Relaxed surfaces of HfPbTi2C2 (P63/mmc)

Miller indices refer to the conventional cell with roughly a = 3.2 Å, c = 18.9 Å. A slab's termination, or an adsorbate's site, needn't be the most stable one. Unless it was free, the lattice is the bulk crystal's, which may come from another functional.

A (10-12) slab (16 C, 8 Hf, 8 Pb and 16 Ti atoms), relaxed in r2SCAN:
48
Lattice="3.2386 0 0 0 20.0141 0 0 0 28.0185" pbc="T T F"
Ti 1.619 6.36 7.827
Pb 1.619 3.607 8.115
C 0 7.231 8.679
Ti 0 1.24 9.143
C 1.619 0.029 9.52
Hf 1.619 8.242 10.052
Hf 0 18.469 10.129
Ti 0 5.692 10.262
C 1.619 16.866 10.507
Pb 1.619 13.028 10.948
Ti 0 15.648 11.101
C 0 9.387 11.192
Pb 0 3.042 11.349
C 1.619 6.471 11.418
Ti 1.619 0.506 11.669
C 0 19.261 12.221
Ti 1.619 10.172 12.265
Hf 0 7.577 12.683
Hf 1.619 17.672 12.711
Ti 1.619 5.013 12.981
C 0 16.058 13.153
Ti 1.619 14.822 13.718
Pb 0 12.288 13.759
C 1.619 8.75 13.899
C 0 5.762 14.119
Pb 1.619 2.223 14.26
Ti 0 19.704 14.301
C 1.619 18.467 14.866
Ti 0 9.499 15.038
Hf 1.619 6.935 15.335
Hf 0 16.854 15.307
Ti 0 4.339 15.753
C 1.619 15.265 15.797
Ti 0 14.005 16.35
C 0 8.04 16.601
Pb 1.619 11.469 16.67
C 1.619 5.124 16.826
Ti 1.619 18.877 16.917
Pb 0 1.484 17.071
C 0 17.659 17.511
Ti 1.619 8.82 17.756
Hf 1.619 16.057 17.889
Hf 0 6.269 17.967
C 0 14.482 18.499
Ti 1.619 13.272 18.875
C 1.619 7.281 19.34
Pb 0 10.904 19.904
Ti 0 8.151 20.192

A (0001) slab (4 C, 2 Hf, 2 Pb and 4 Ti atoms), relaxed in r2SCAN with the first 5 atoms held:
12
Lattice="3.2386 0 0 -1.6193 2.8047 0 0 0 31.8205" pbc="T T F"
Ti 0 1.87 12.323
Pb 0 0 14.715
Ti 0 1.87 17.106
C 1.619 0.935 18.116
Hf 0 0 19.517
Ti 1.619 0.935 7.54
C 0 1.87 8.466
Hf 0 0 9.928
C 1.619 0.935 11.319
C 0 1.87 20.927
Ti 1.619 0.935 21.939
Pb 0 0 24.551

A (10-10) slab (16 C, 8 Hf, 8 Pb and 16 Ti atoms), relaxed in r2SCAN with the first 24 atoms held:
48
Lattice="3.2386 0 0 0 19.2119 0 0 0 29.0236" pbc="T T F"
C 1.619 1.401 12.175
C 1.619 8.205 12.175
Ti 1.619 12.017 12.175
Ti 1.619 16.8 12.175
Hf 0 0 13.109
Pb 0 4.803 13.109
Hf 0 9.606 13.109
Pb 0 14.409 13.109
Ti 1.619 2.412 14.044
Ti 1.619 7.194 14.044
C 1.619 11.007 14.044
C 1.619 17.811 14.044
C 0 1.401 14.979
C 0 8.205 14.979
Ti 0 12.017 14.979
Ti 0 16.8 14.979
Hf 1.619 0 15.914
Pb 1.619 4.803 15.914
Hf 1.619 9.606 15.914
Pb 1.619 14.409 15.914
Ti 0 2.412 16.849
Ti 0 7.194 16.849
C 0 11.007 16.849
C 0 17.811 16.849
Pb 0 4.803 7.306
Ti 1.619 2.439 8.661
Ti 1.619 7.167 8.661
C 0 1.351 9.347
C 0 8.255 9.347
Pb 1.619 4.803 10.22
Hf 1.619 0.024 10.404
Hf 1.619 9.582 10.404
Ti 0 2.432 11.282
Ti 0 7.174 11.282
C 0 11.029 11.253
C 0 17.789 11.253
Ti 1.619 12.038 17.742
Ti 1.619 16.78 17.742
C 1.619 1.423 17.77
C 1.619 8.183 17.77
Hf 0 9.63 18.62
Hf 0 19.188 18.62
Pb 0 14.409 18.803
C 1.619 10.957 19.676
C 1.619 17.861 19.676
Ti 0 12.045 20.363
Ti 0 16.773 20.363
Pb 1.619 14.409 21.718

A (0001) slab (8 C, 4 Hf, 4 Pb and 8 Ti atoms), relaxed in r2SCAN:
24
Lattice="3.2386 0 0 0 5.6095 0 0 0 34.2119" pbc="T T F"
Pb 0 4.719 7.362
Ti 0 1.968 9.865
Ti 1.619 4.748 9.904
C 1.619 1.031 10.848
C 0 3.807 10.906
Hf 0 0.079 12.296
Hf 1.619 2.886 12.298
C 0 1.947 13.7
C 1.619 4.755 13.696
Ti 1.619 1.011 14.704
Ti 0 3.822 14.703
Pb 0 0.082 17.106
Pb 1.619 2.886 17.106
Ti 1.619 1.017 19.509
Ti 0 3.816 19.508
C 0 1.95 20.516
C 1.619 4.752 20.512
Hf 0 0.081 21.914
Hf 1.619 2.884 21.916
C 1.619 1.002 23.306
C 0 3.836 23.364
Ti 0 1.943 24.308
Ti 1.619 4.773 24.347
Pb 1.619 1.915 26.85

A (20-23) slab (32 C, 16 Hf, 16 Pb and 32 Ti atoms), relaxed in r2SCAN with the first 51 atoms held:
96
Lattice="3.2386 0 0 1.6193 39.3343 0 0 0 29.3291" pbc="T T F"
Ti 3.239 16.011 11.893
Ti 1.619 20.923 12.011
Hf 1.619 38.134 11.952
Ti 1.619 30.706 12.24
Pb 1.619 13.475 12.295
C 3.239 9.952 12.48
Hf 3.239 28.151 12.637
C 3.239 36.566 12.566
C 3.239 19.736 12.709
C 1.619 7.015 12.794
Pb 3.239 3.492 12.98
Ti 1.619 25.595 13.035
Hf 1.619 18.167 13.322
Ti 1.619 35.379 13.263
Ti 1.619 0.956 13.381
Ti 1.619 10.739 13.61
Pb 3.239 32.843 13.665
C 3.239 16.599 13.936
C 1.619 29.319 13.85
Hf 3.239 8.184 14.007
C 1.619 39.103 14.078
C 3.239 26.382 14.164
Pb 1.619 22.859 14.35
Ti 1.619 5.628 14.404
Ti 1.619 15.412 14.633
Hf 3.239 37.534 14.692
Ti 3.239 20.323 14.751
Pb 3.239 12.875 15.034
Ti 3.239 30.107 14.98
C 1.619 9.352 15.22
C 1.619 35.966 15.306
C 1.619 19.136 15.448
Hf 1.619 27.551 15.377
C 3.239 6.415 15.534
Pb 1.619 2.892 15.719
Ti 3.239 24.995 15.774
Ti 3.239 34.779 16.003
Ti 3.239 0.356 16.121
Hf 3.239 17.567 16.062
Ti 3.239 10.139 16.349
Pb 1.619 32.243 16.404
C 3.239 28.719 16.59
Hf 1.619 7.584 16.747
C 1.619 15.999 16.675
C 3.239 38.503 16.818
C 1.619 25.782 16.904
Ti 3.239 5.028 17.144
Pb 3.239 22.259 17.089
Ti 3.239 14.812 17.373
Hf 1.619 36.934 17.432
Ti 1.619 19.723 17.491
Pb 3.239 4.73 7.31
Ti 1.619 26.679 7.91
Ti 1.619 2.136 8.129
Pb 1.619 23.894 8.3
C 3.239 0.931 8.569
C 3.239 27.632 8.686
Ti 1.619 6.746 9.14
Hf 3.239 38.735 9.313
Ti 3.239 21.467 9.467
C 1.619 37.157 9.839
C 1.619 20.274 9.91
C 3.239 7.659 10.04
Hf 1.619 28.726 10.014
Pb 1.619 4.103 10.162
Ti 3.239 26.154 10.318
Ti 3.239 35.996 10.544
Ti 3.239 1.557 10.691
Hf 3.239 18.753 10.681
Pb 1.619 33.391 10.711
C 3.239 29.901 11.142
C 1.619 17.173 11.198
C 1.619 0.342 11.338
Hf 1.619 8.744 11.358
C 1.619 26.996 11.435
Pb 3.239 23.505 11.456
Ti 3.239 6.198 11.701
Ti 1.619 29.573 17.686
C 3.239 8.734 17.948
Pb 1.619 12.227 17.929
Hf 3.239 26.982 18.004
C 3.239 35.409 18.129
C 3.239 18.561 18.186
C 1.619 5.79 18.253
Ti 1.619 34.187 18.525
Hf 1.619 16.98 18.702
Ti 1.619 9.574 19.066
C 1.619 28.094 19.32
Hf 3.239 7.007 19.373
C 3.239 15.458 19.474
Pb 3.239 31.8 19.644
Ti 1.619 14.264 19.916
Ti 3.239 29.039 20.1
C 1.619 8.093 20.698
Pb 3.239 11.836 21.087
Ti 3.239 9.051 21.472

A (10-11) slab (16 C, 8 Hf, 8 Pb and 16 Ti atoms), relaxed in r2SCAN with the first 24 atoms held:
48
Lattice="3.2386 0 0 1.6193 19.4156 0 0 0 28.9936" pbc="T T F"
C 3.239 10.351 12.097
Hf 1.619 18.605 12.357
C 1.619 7.444 12.617
Pb 3.239 3.942 13.051
C 3.239 17.084 13.08
Ti 1.619 11.216 13.168
Ti 1.619 1.441 13.63
Hf 3.239 8.695 13.744
Ti 1.619 15.949 13.859
Ti 1.619 6.174 14.321
C 3.239 0.306 14.409
Pb 3.239 13.447 14.438
C 1.619 9.946 14.872
Hf 3.239 18.2 15.132
C 3.239 7.038 15.392
Pb 1.619 3.537 15.826
Ti 3.239 10.811 15.943
C 1.619 16.679 15.855
Ti 3.239 1.036 16.406
Hf 1.619 8.29 16.52
Ti 3.239 15.544 16.634
Ti 3.239 5.768 17.096
Pb 1.619 13.042 17.214
C 3.239 19.316 17.185
Pb 3.239 4.778 7.309
Ti 1.619 2.248 8.307
C 3.239 1.077 8.831
Ti 1.619 6.918 8.991
Hf 3.239 19.02 9.681
C 3.238 7.892 9.825
Pb 1.62 4.354 10.197
C 1.619 17.483 10.318
Ti 3.239 1.852 10.904
Hf 1.619 9.067 11.062
Ti 3.239 16.375 11.104
Pb 1.62 13.787 11.455
C 1.619 0.686 11.635
Ti 3.239 6.552 11.583
C 3.239 9.531 17.63
Hf 1.619 17.794 17.812
C 1.619 6.612 18.148
Ti 1.619 10.465 18.671
C 3.239 16.321 18.676
Hf 3.239 7.914 19.175
Ti 1.619 15.151 19.18
C 1.619 9.101 20.407
Pb 3.238 12.836 20.469
Ti 3.238 10.11 21.111

A (10-13) slab (16 C, 8 Hf, 8 Pb and 16 Ti atoms), relaxed in r2SCAN with the first 21 atoms held:
48
Lattice="3.2386 0 0 1.6193 20.9737 0 0 0 28.0678" pbc="T T F"
C 1.619 15.94 11.759
Pb 1.619 12.073 12.107
Ti 3.239 14.639 12.21
Ti 1.619 3.965 12.638
Hf 3.239 6.549 12.749
Ti 1.619 9.133 12.86
Ti 1.619 19.432 13.289
Pb 1.619 1.024 13.392
C 3.239 18.131 13.74
C 3.239 4.515 13.9
Hf 1.619 16.473 14.034
C 1.619 7.457 14.168
C 3.239 14.814 14.328
Pb 3.239 10.948 14.676
Ti 1.619 13.514 14.779
Ti 3.239 2.839 15.207
Hf 1.619 5.423 15.318
Ti 3.239 8.007 15.43
Ti 3.239 18.307 15.858
Pb 1.619 20.872 15.961
C 1.619 17.006 16.309
Pb 1.619 3.233 7.672
Ti 1.619 6.041 7.824
Ti 3.239 0.629 8.356
C 3.239 20.349 8.566
C 3.239 6.814 8.776
Hf 1.619 18.704 9.012
C 3.239 17.064 9.224
Pb 3.239 13.14 9.359
Ti 1.619 15.789 9.689
Ti 3.239 5.055 10.088
Hf 1.619 7.639 10.291
Pb 3.239 2.232 10.692
Ti 3.239 20.562 10.768
C 1.619 19.241 11.175
C 1.619 5.658 11.344
Hf 3.239 17.6 11.503
C 3.239 8.57 11.627
C 1.619 3.416 16.442
Hf 3.239 15.375 16.508
C 3.239 6.329 16.698
C 1.619 13.719 16.957
Ti 3.239 12.464 17.161
Pb 1.619 9.848 17.613
Hf 3.239 4.357 17.775
Ti 1.619 6.945 17.935
C 1.619 5.197 19.28
Ti 3.239 6.052 20.154

A (1 0 -1 15) slab (36 C, 18 Hf, 18 Pb and 36 Ti atoms), relaxed in r2SCAN with the first 61 atoms held:
108
Lattice="3.2386 0 0 1.6193 46.25 0 0 0 29.5633" pbc="T T F"
Hf 3.239 3.99 11.869
Ti 3.239 20.586 12.2
C 1.619 29.823 12.173
Pb 1.619 38.04 12.16
C 3.239 6.273 12.367
Ti 3.239 43.285 12.394
Ti 3.239 8.394 12.509
Hf 1.619 25.84 12.452
C 3.239 45.406 12.536
Pb 1.619 13.639 12.743
C 1.619 21.856 12.73
Ti 3.239 31.093 12.703
Hf 1.619 1.439 13.034
C 3.239 27.272 13.338
Pb 3.239 35.489 13.325
Ti 1.619 18.034 13.365
C 1.619 3.722 13.532
Hf 3.239 23.288 13.617
Ti 1.619 40.734 13.559
Ti 1.619 5.842 13.674
C 1.619 42.855 13.701
Pb 3.239 11.088 13.908
C 3.239 19.305 13.896
Ti 1.619 28.542 13.868
Hf 1.619 45.138 14.199
Ti 3.239 15.483 14.53
C 1.619 24.721 14.503
Pb 1.619 32.937 14.49
C 3.239 1.17 14.697
Ti 3.239 38.183 14.724
Ti 3.239 3.291 14.839
Hf 1.619 20.737 14.782
C 3.239 40.303 14.866
Ti 3.239 25.991 15.034
Pb 1.619 8.537 15.073
C 1.619 16.753 15.061
Hf 3.239 42.586 15.364
Ti 1.619 12.932 15.695
C 3.239 22.169 15.668
Pb 3.239 30.386 15.655
Hf 3.239 18.186 15.947
Ti 1.619 35.632 15.889
C 3.239 44.869 15.862
Ti 1.619 0.74 16.004
C 1.619 37.752 16.032
Pb 3.239 5.985 16.238
C 3.239 14.202 16.226
Ti 1.619 23.44 16.199
Hf 1.619 40.035 16.529
C 1.619 19.618 16.833
Pb 1.619 27.835 16.821
Ti 3.239 10.38 16.86
C 1.619 42.318 17.027
Hf 1.619 15.634 17.112
Ti 3.239 33.08 17.054
C 3.239 35.201 17.197
Ti 1.619 44.439 17.169
Pb 1.619 3.434 17.403
C 1.619 11.651 17.391
Ti 3.239 20.888 17.364
Hf 3.239 37.484 17.694
Pb 3.239 2.262 7.176
Ti 1.619 6.929 7.827
Pb 3.239 45.797 8.335
Ti 3.239 4.586 8.951
C 3.239 6.717 8.999
Hf 3.239 9.027 9.568
Pb 1.619 43.167 9.63
Ti 3.239 25.734 9.943
Ti 1.619 2.113 10.059
C 3.239 11.063 10.094
C 1.619 4.213 10.229
C 1.619 26.946 10.386
Hf 1.619 6.499 10.73
Pb 3.239 40.494 10.665
Ti 1.619 23.136 11.079
C 1.619 8.783 11.166
Ti 1.619 11.031 11.165
Ti 1.619 45.829 11.225
C 3.239 1.692 11.364
Hf 3.239 28.348 11.37
C 3.239 24.38 11.53
Ti 1.619 7.896 18
C 3.239 17.096 18.052
C 1.619 32.934 18.128
C 3.239 39.792 18.189
Hf 3.239 13.089 18.262
Ti 3.239 41.9 18.34
Ti 1.619 18.346 18.482
C 3.239 9.143 18.576
Pb 3.239 0.921 18.824
Hf 1.619 34.933 18.809
Ti 3.239 5.542 19.037
C 1.619 14.549 19.204
Hf 1.619 10.568 19.408
C 1.619 37.235 19.365
Ti 1.619 39.379 19.499
Ti 3.239 15.782 19.664
C 1.619 6.583 19.79
Pb 3.239 44.557 19.955
C 3.239 12.021 20.347
Hf 3.239 8.079 20.529
Ti 3.239 36.972 20.591
Ti 1.619 13.248 20.825
Pb 1.619 41.94 21.24
C 1.619 9.496 21.505
Ti 3.239 10.698 21.948
Pb 3.239 39.25 22.331

A (20-21) slab (32 C, 16 Hf, 16 Pb and 32 Ti atoms), relaxed in r2SCAN with the first 54 atoms held:
96
Lattice="3.2386 0 0 1.6193 38.526 0 0 0 29.9779" pbc="T T F"
C 1.619 1.057 11.914
Hf 1.619 28.537 12.046
C 3.239 17.491 12.177
C 1.619 7.843 12.41
Pb 1.619 33.327 12.395
Ti 3.239 21.294 12.454
Ti 1.619 11.645 12.687
Hf 1.619 38.118 12.745
Ti 3.239 26.064 12.802
Ti 1.619 16.415 13.036
Pb 3.239 4.382 13.095
C 3.239 29.866 13.08
C 1.619 20.218 13.313
Hf 3.239 9.172 13.444
C 3.239 36.652 13.575
Pb 3.239 13.962 13.794
C 1.619 27.004 13.808
Ti 1.619 1.929 13.853
Hf 3.239 18.753 14.144
Ti 1.619 30.806 14.086
Ti 1.619 6.699 14.201
Ti 1.619 35.576 14.434
C 1.619 10.501 14.479
Pb 3.239 23.543 14.493
C 3.239 0.853 14.712
Hf 3.239 28.333 14.843
C 1.619 17.287 14.974
C 3.239 7.639 15.207
Pb 3.239 33.123 15.193
Ti 1.619 21.09 15.252
Ti 3.239 11.441 15.485
Hf 3.239 37.913 15.542
Ti 1.619 25.86 15.6
Ti 3.239 16.211 15.833
Pb 1.619 4.178 15.892
C 1.619 29.662 15.877
C 3.239 20.014 16.11
Hf 1.619 8.968 16.242
C 1.619 36.448 16.373
Pb 1.619 13.758 16.591
C 3.239 26.8 16.606
Ti 3.239 1.725 16.65
Hf 1.619 18.548 16.941
Ti 3.239 30.602 16.883
Ti 3.239 6.495 16.998
Ti 3.239 35.372 17.231
C 3.239 10.297 17.276
Pb 1.619 23.339 17.291
C 1.619 0.649 17.509
Hf 1.619 28.129 17.64
C 3.239 17.083 17.771
C 1.619 7.434 18.004
Ti 3.239 20.885 18.049
Pb 1.619 32.919 17.99
Pb 3.239 4.81 7.306
Ti 1.619 2.357 8.484
Pb 3.239 23.95 8.694
Ti 1.619 7.066 8.83
C 3.239 1.226 9.09
C 3.239 8.1 9.594
Ti 1.619 21.501 9.864
Hf 3.239 38.346 10.048
Pb 1.619 4.596 10.216
Ti 1.619 26.213 10.197
C 3.239 20.366 10.467
Hf 1.619 9.346 10.744
C 1.619 36.854 10.793
C 3.239 27.274 10.939
Ti 3.239 2.154 11.102
Ti 3.239 6.881 11.444
Hf 1.619 18.967 11.438
Pb 1.619 23.75 11.606
C 3.239 10.727 11.697
Ti 3.239 35.813 11.662
Ti 1.619 11.265 18.24
Hf 1.619 37.701 18.244
Ti 3.239 25.68 18.384
Ti 1.619 15.991 18.587
C 3.239 29.45 18.659
Hf 3.239 8.801 18.945
C 1.619 19.833 18.896
C 3.239 36.294 19.213
C 1.619 26.586 19.382
Pb 3.239 13.552 19.471
Hf 3.239 18.329 19.637
Ti 1.619 30.457 19.627
Ti 1.619 35.165 19.802
C 1.619 10.054 20.095
Hf 3.239 27.952 20.316
C 1.619 16.928 20.595
Ti 3.239 11.086 20.858
Ti 3.239 15.795 21.201
Pb 3.239 32.953 21.251
C 1.619 29.228 21.46
Ti 3.239 30.283 22.089
Pb 1.619 13.341 22.381

A (10-17) slab (24 C, 12 Hf, 12 Pb and 24 Ti atoms), relaxed in r2SCAN with the first 44 atoms held:
72
Lattice="3.2386 0 0 1.6193 27.4692 0 0 0 31.6738" pbc="T T F"
Ti 3.239 2.359 11.825
Hf 1.619 19.451 11.914
C 3.239 21.099 12.261
Ti 1.619 22.474 12.33
C 1.619 7.03 12.588
Hf 1.619 4.714 12.894
C 1.619 2.397 13.201
Pb 3.239 24.814 13.385
Ti 3.239 14.423 13.459
C 1.619 15.798 13.528
Ti 1.619 0.354 13.786
Hf 3.239 17.446 13.875
Ti 3.239 7.069 13.964
C 1.619 19.094 14.223
Ti 3.239 20.469 14.291
Pb 3.239 10.078 14.366
C 3.239 5.025 14.55
Hf 3.239 2.709 14.856
C 3.239 0.393 15.162
Pb 1.619 22.81 15.346
Ti 1.619 12.418 15.421
C 3.239 13.793 15.489
Ti 1.619 25.819 15.748
Hf 1.619 15.441 15.837
Ti 1.619 5.064 15.926
C 3.239 17.09 16.184
Pb 1.619 8.073 16.327
Ti 1.619 18.464 16.253
C 1.619 3.021 16.511
Hf 1.619 0.704 16.818
C 3.239 25.857 17.124
Pb 3.239 20.805 17.308
Ti 3.239 10.414 17.383
C 1.619 11.789 17.451
Ti 3.239 23.814 17.71
Hf 3.239 13.437 17.799
Ti 3.239 3.059 17.887
C 1.619 15.085 18.146
Ti 3.239 16.46 18.214
Pb 3.239 6.068 18.289
C 3.239 1.016 18.473
Hf 1.619 26.169 18.779
C 1.619 23.853 19.086
Ti 1.619 1.055 19.849
Pb 3.239 3.568 7.066
Ti 1.619 20.457 7.654
C 3.239 21.739 7.663
Hf 1.619 23.4 8.105
Ti 3.239 6.186 8.169
C 3.239 25.056 8.285
Ti 1.619 26.293 8.624
Pb 1.619 1.456 9.065
C 1.619 6.504 9.337
Ti 3.239 18.439 9.565
C 1.619 19.756 9.606
Ti 1.619 4.341 9.849
Hf 3.239 21.446 9.998
C 1.619 23.073 10.305
Ti 3.239 24.45 10.42
Hf 3.239 6.644 11.033
C 3.239 4.407 11.256
Pb 1.619 26.934 11.371
Ti 1.619 16.428 11.535
C 3.239 17.754 11.533
C 3.239 26.467 20.396
Pb 1.619 4.216 20.491
Hf 3.239 24.231 20.636
Ti 1.619 26.544 21.786
C 1.619 24.392 22.342
Pb 3.239 2.081 22.487
Ti 3.239 24.742 23.495
Pb 3.239 27.44 24.478

A (10-16) slab (20 C, 10 Hf, 10 Pb and 20 Ti atoms), relaxed in r2SCAN:
60
Lattice="3.2386 0 0 0 25.54 0 0 0 25.549" pbc="T T F"
Pb 0 3.634 7.156
Ti 0 6.418 7.808
C 1.619 11.086 8.147
C 1.619 20.121 8.416
Hf 1.619 9.017 8.55
Ti 0 18.825 8.492
Hf 0 21.803 8.755
C 1.619 23.462 8.834
C 1.619 6.703 9.035
Ti 0 11.517 9.121
Pb 0 14.752 9.135
Ti 0 24.713 9.083
Pb 1.619 1.754 9.363
Ti 1.619 4.709 9.791
C 0 9.452 10.088
Ti 1.619 16.954 10.477
C 0 18.333 10.476
Hf 0 7.176 10.666
Hf 1.619 19.997 10.764
C 0 21.63 10.982
Ti 1.619 23.014 11.008
C 0 4.883 11.161
Pb 1.619 12.825 11.441
Ti 1.619 9.64 11.46
Ti 0 2.917 11.913
Pb 0 25.453 11.862
C 1.619 7.68 12.277
Ti 0 15.122 12.499
C 1.619 16.492 12.491
Hf 1.619 5.378 12.774
Hf 0 18.148 12.774
C 1.619 19.803 13.058
Ti 0 21.174 13.05
C 1.619 3.076 13.272
Ti 0 7.838 13.636
Pb 0 10.842 13.687
Ti 1.619 1.115 14.089
Pb 1.619 23.471 14.108
C 0 5.873 14.388
Ti 1.619 13.281 14.541
C 0 14.666 14.567
Hf 1.619 16.298 14.785
Hf 0 3.579 14.883
C 0 17.962 15.073
Ti 1.619 19.341 15.072
C 0 1.304 15.461
Ti 1.619 6.047 15.758
Pb 1.619 9.002 16.186
Pb 0 21.544 16.414
Ti 0 24.778 16.428
C 1.619 4.052 16.514
Ti 0 11.582 16.466
C 1.619 12.834 16.715
Hf 0 14.493 16.794
Hf 1.619 1.738 16.999
C 1.619 16.174 17.133
Ti 0 17.471 17.057
C 1.619 25.21 17.402
Ti 0 4.337 17.741
Pb 0 7.121 18.393

A (1 0 -1 14) slab (36 C, 18 Hf, 18 Pb and 36 Ti atoms), relaxed in r2SCAN with the first 59 atoms held:
108
Lattice="3.2386 0 0 0 43.7142 0 0 0 29.2872" pbc="T T F"
Ti 0 20.82 11.703
Hf 0 4.222 11.814
Hf 1.619 26.079 11.814
Ti 0 31.338 11.926
C 1.619 22.104 12.199
C 0 6.517 12.251
Ti 0 8.641 12.337
Pb 1.619 13.891 12.431
Pb 0 35.748 12.431
Ti 1.619 40.998 12.524
C 1.619 43.121 12.61
C 0 27.534 12.662
Ti 1.619 18.301 12.935
Hf 1.619 1.702 13.047
Hf 0 23.559 13.047
Ti 1.619 28.818 13.159
C 0 19.585 13.432
C 1.619 3.998 13.484
Ti 1.619 6.121 13.57
Pb 0 11.371 13.663
Pb 1.619 33.228 13.663
Ti 0 38.478 13.757
C 0 40.602 13.843
C 1.619 25.015 13.895
Ti 0 15.781 14.168
Hf 1.619 21.04 14.28
Hf 0 42.897 14.28
Ti 0 26.299 14.391
C 0 1.478 14.716
C 1.619 17.065 14.665
Ti 0 3.602 14.802
Pb 1.619 8.852 14.896
Pb 0 30.709 14.896
Ti 1.619 35.959 14.99
C 0 22.496 15.127
C 1.619 38.083 15.075
Ti 1.619 13.262 15.4
Hf 0 18.521 15.512
Hf 1.619 40.378 15.512
Ti 1.619 23.78 15.624
C 0 14.546 15.897
C 1.619 42.673 15.949
Ti 1.619 1.083 16.035
Pb 0 6.333 16.129
Pb 1.619 28.19 16.129
Ti 0 33.44 16.222
C 0 35.563 16.308
C 1.619 19.976 16.36
Ti 0 10.743 16.633
Hf 1.619 16.001 16.745
Hf 0 37.859 16.745
Ti 0 21.26 16.857
C 1.619 12.027 17.13
C 0 40.154 17.182
Ti 0 42.278 17.267
Pb 1.619 3.813 17.361
Pb 0 25.67 17.361
Ti 1.619 30.92 17.455
C 1.619 33.044 17.541
Pb 0 2.371 7.168
Ti 1.619 7.055 7.695
Pb 0 22.007 8.274
Pb 1.619 43.405 8.4
Ti 0 4.741 8.88
C 0 6.871 8.874
Ti 0 25.84 9.321
Hf 0 9.195 9.377
Pb 1.619 19.198 9.594
C 1.619 27.101 9.723
Pb 0 40.803 9.741
C 0 11.243 9.859
Ti 1.619 2.298 10.054
C 1.619 4.402 10.169
Ti 1.619 23.315 10.502
Hf 1.619 6.701 10.609
Hf 0 28.563 10.653
Ti 1.619 11.235 10.929
Pb 0 16.456 10.918
Pb 1.619 38.185 10.896
C 1.619 8.992 10.985
C 0 24.623 10.987
C 1.619 30.148 11.339
Ti 0 43.511 11.29
C 0 1.912 11.369
C 0 17.487 17.642
Ti 1.619 8.29 17.836
Hf 1.619 35.361 17.945
Hf 0 13.486 17.961
Ti 1.619 18.743 18.052
C 0 9.551 18.381
C 1.619 37.699 18.435
C 0 30.83 18.544
Ti 1.619 39.77 18.455
Pb 0 1.082 18.872
Ti 0 5.967 18.938
C 1.619 14.973 18.869
Hf 0 32.842 19.143
Hf 1.619 10.998 19.174
Ti 0 16.217 19.296
C 0 35.161 19.646
C 1.619 7.027 19.662
Ti 0 37.265 19.708
C 0 12.474 20.072
Hf 0 8.543 20.363
Ti 1.619 13.71 20.523
Ti 1.619 35.03 20.85
C 1.619 9.985 21.298
Ti 0 11.199 21.71

A (1 0 -1 14) slab (36 C, 18 Hf, 18 Pb and 36 Ti atoms), relaxed in r2SCAN with the first 68 atoms held:
108
Lattice="3.2386 0 0 0 43.7142 0 0 0 30.9307" pbc="T T F"
Ti 0 26.299 11.832
C 1.619 17.065 12.106
C 0 1.478 12.157
Pb 0 30.709 12.337
Ti 1.619 35.959 12.431
C 1.619 38.083 12.517
C 0 22.496 12.568
Ti 1.619 13.262 12.841
Hf 0 18.521 12.953
Hf 1.619 40.378 12.953
Ti 1.619 23.78 13.065
C 0 14.546 13.338
C 1.619 42.673 13.39
Ti 1.619 1.083 13.476
Pb 0 6.333 13.57
Pb 1.619 28.19 13.57
Ti 0 33.44 13.663
C 0 35.563 13.749
C 1.619 19.976 13.801
Ti 0 10.743 14.074
Hf 1.619 16.001 14.186
Hf 0 37.859 14.186
Ti 0 21.26 14.298
C 1.619 12.027 14.571
C 0 40.154 14.623
Ti 0 42.278 14.708
Pb 1.619 3.813 14.802
Pb 0 25.67 14.802
Ti 1.619 30.92 14.896
C 0 17.457 15.033
C 1.619 33.044 14.982
Ti 1.619 8.223 15.307
Hf 0 13.482 15.419
Hf 1.619 35.339 15.419
Ti 1.619 18.741 15.53
C 0 9.507 15.804
C 1.619 37.635 15.855
Ti 1.619 39.758 15.941
Pb 0 1.294 16.035
Pb 1.619 23.151 16.035
Ti 0 28.401 16.129
C 0 30.525 16.214
C 1.619 14.938 16.266
Ti 0 5.704 16.539
Hf 1.619 10.963 16.651
Hf 0 32.82 16.651
Ti 0 16.222 16.763
C 1.619 6.988 17.036
C 0 35.115 17.088
Ti 0 37.239 17.174
Pb 0 20.632 17.267
Pb 1.619 42.489 17.267
Ti 1.619 25.882 17.361
C 1.619 28.005 17.447
C 0 12.418 17.499
Ti 1.619 3.185 17.772
Hf 0 8.443 17.884
Hf 1.619 30.301 17.884
Ti 1.619 13.702 17.996
C 0 4.469 18.269
C 1.619 32.596 18.321
Ti 1.619 34.719 18.406
Pb 1.619 18.112 18.5
Pb 0 39.969 18.5
C 1.619 9.899 18.731
C 0 25.486 18.68
Hf 1.619 5.924 19.116
Hf 0 27.781 19.116
Ti 1.619 1.809 7.635
Ti 1.619 23.333 7.99
C 0 24.553 8.397
C 0 1.865 8.845
Ti 0 43.426 8.765
Ti 0 20.832 9.176
Hf 1.619 25.998 9.318
C 1.619 22.065 9.634
C 0 27.525 10.005
Ti 1.619 40.99 9.991
C 1.619 43.057 10.088
Ti 1.619 18.3 10.414
Hf 0 23.55 10.527
Hf 1.619 1.555 10.553
Ti 1.619 28.595 10.727
C 0 19.553 10.823
Ti 0 38.463 11.244
C 0 40.551 11.249
C 1.619 25.008 11.316
Ti 0 15.803 11.655
Hf 1.619 21.043 11.735
Hf 0 42.854 11.74
Ti 0 11.17 19.235
C 0 30.08 19.558
Ti 0 32.199 19.642
C 0 7.34 19.959
Pb 0 15.642 20.007
Pb 1.619 37.544 20.035
Hf 1.619 25.352 20.285
Ti 1.619 8.636 20.408
C 1.619 27.557 20.725
Ti 1.619 29.677 20.88
Pb 0 34.918 21.202
Pb 1.619 12.987 21.328
C 0 25.054 21.997
Ti 0 27.237 22.052
Pb 0 10.346 22.411
Pb 1.619 32.284 22.486
Ti 1.619 25.143 23.213
Pb 0 29.62 23.773
